Relaxed surfaces of GeSiH3 (C2/m)

Miller indices refer to the conventional cell with roughly a = 15.7 Å, b = 4.0 Å, c = 5.1 Å, beta = 105.5°. A slab's termination, or an adsorbate's site, needn't be the most stable one. Unless it was free, the lattice is the bulk crystal's, which may come from another functional.

A (20-1) slab (6 Ge, 18 H and 6 Si atoms), relaxed in r2SCAN+rVV10:
30
Lattice="3.9524 0 0 1.9762 7.9599 0 0 0 27.4848" pbc="T T F"
H 1.976 5.865 6.979
H 1.976 0.898 7.945
H 3.952 2.875 7.87
Ge 1.976 5.343 8.423
Si 3.952 4.069 8.762
Si 1.977 0.584 9.4
Ge 1.977 7.306 9.847
H 1.977 1.874 10.147
H 3.953 3.584 10.166
H 1.976 6.838 11.305
H 1.976 4.381 11.564
H 3.952 1.418 12.155
Ge 1.976 3.788 12.977
H 3.953 7.639 12.958
Si 3.952 2.485 13.195
Si 3.953 6.97 14.289
H 3.952 1.817 14.526
Ge 1.976 5.667 14.508
H 1.976 0.077 15.33
H 1.976 5.075 15.92
H 1.976 2.618 16.18
H 3.952 5.871 17.319
H 1.975 7.581 17.338
Ge 1.976 2.15 17.638
Si 3.952 0.911 18.085
Si 3.953 5.387 18.723
Ge 1.976 4.113 19.062
H 3.952 0.598 19.54
H 3.953 6.58 19.615
H 1.976 3.59 20.505

A (001) slab (6 Ge, 18 H and 6 Si atoms), relaxed in r2SCAN+rVV10:
30
Lattice="3.9524 0 0 1.9762 7.8479 0 0 0 28.0879" pbc="T T F"
H 1.98 2.965 6.938
H 1.975 7.677 7.789
Si 1.98 3.441 8.349
H 1.982 4.931 8.325
Ge 3.952 0.196 9.279
Ge 3.956 2.617 9.382
H 3.95 5.692 10.222
Si 3.951 7.181 10.278
H 3.956 3.013 10.86
H 1.979 4.516 11.631
H 3.951 7.573 11.714
H 3.95 1.206 12.54
Si 1.979 4.898 13.069
H 1.98 6.386 13.138
Ge 3.95 1.615 14.017
Ge 3.955 4.039 14.071
H 3.948 7.116 14.95
Si 1.973 0.757 15.019
H 3.954 4.448 15.548
H 1.977 5.929 16.374
H 1.974 1.138 16.457
H 3.949 2.642 17.228
Si 1.978 6.322 17.81
H 1.979 7.81 17.866
Ge 3.949 3.037 18.706
Ge 3.953 5.458 18.809
Si 1.972 2.214 19.739
H 1.971 0.724 19.763
H 3.953 5.826 20.299
H 1.972 2.689 21.15

A (401) slab (10 Ge, 30 H and 10 Si atoms), relaxed in r2SCAN+rVV10:
50
Lattice="3.9524 0 0 1.9762 14.2056 0 0 0 30.2956" pbc="T T F"
H 3.954 0.299 6.934
H 1.978 12.102 7.098
Si 1.978 13.363 7.89
Ge 3.954 13.399 9.211
H 3.953 2.207 9.535
H 3.953 4.61 9.627
H 3.954 10.253 9.857
H 1.978 0.47 10.057
Si 3.953 3.373 10.459
Ge 3.954 11.512 10.734
Ge 1.976 3.32 11.782
H 3.953 8.638 12.111
Si 1.978 11.521 12.055
H 3.952 6.239 12.196
H 1.977 0.173 12.499
H 1.976 4.587 12.645
H 1.978 12.76 12.877
Si 3.952 7.468 13.035
H 1.978 10.364 12.993
Ge 1.976 1.457 13.332
Ge 1.976 7.486 14.359
Si 3.953 1.483 14.652
H 3.952 12.804 14.705
H 3.952 10.405 14.823
H 1.976 4.355 15.108
H 1.976 8.774 15.188
H 3.953 2.724 15.472
H 3.953 0.325 15.59
Si 3.952 11.646 15.643
Ge 1.976 5.644 15.937
Ge 1.976 11.672 16.963
H 1.975 2.766 17.302
Si 3.952 5.661 17.26
H 1.975 0.369 17.418
H 1.976 8.542 17.651
H 1.976 12.957 17.797
H 3.952 6.89 18.099
Si 1.975 1.609 18.241
H 3.952 4.492 18.184
Ge 1.976 9.81 18.514
Ge 3.951 1.617 19.562
Si 3.952 9.756 19.837
H 1.974 12.659 20.239
H 3.951 2.876 20.438
H 3.952 8.519 20.669
H 3.952 10.922 20.761
Ge 1.974 13.936 21.085
Si 3.95 13.972 22.405
H 1.974 1.027 23.197
H 3.95 12.83 23.362

A (201) slab (6 Ge, 18 H and 6 Si atoms), relaxed in r2SCAN+rVV10:
30
Lattice="3.9524 0 0 1.9762 10.3796 0 0 0 26.8233" pbc="T T F"
H 1.976 7.096 6.988
H 1.976 9.461 7.444
Si 1.976 8.112 8.076
H 3.952 4.596 9.204
Ge 3.952 7.808 9.362
Ge 3.952 5.601 10.363
H 3.952 0.163 10.47
H 3.952 8.826 10.506
H 3.952 2.507 10.978
Si 3.952 1.146 11.586
Si 1.976 5.298 11.649
H 1.976 3.957 12.298
H 1.976 6.318 12.733
H 3.952 8 12.83
Ge 1.976 0.838 12.873
H 1.976 1.883 13.993
Ge 3.952 9.045 13.95
H 3.952 3.565 14.09
H 3.952 5.925 14.526
Si 3.952 4.584 15.174
Si 1.976 8.737 15.237
H 1.976 7.376 15.845
H 1.976 1.057 16.317
H 1.976 9.72 16.354
Ge 1.976 4.281 16.46
Ge 1.976 2.075 17.462
H 1.976 5.286 17.619
Si 3.952 1.771 18.747
H 3.952 0.422 19.379
H 3.952 2.786 19.836
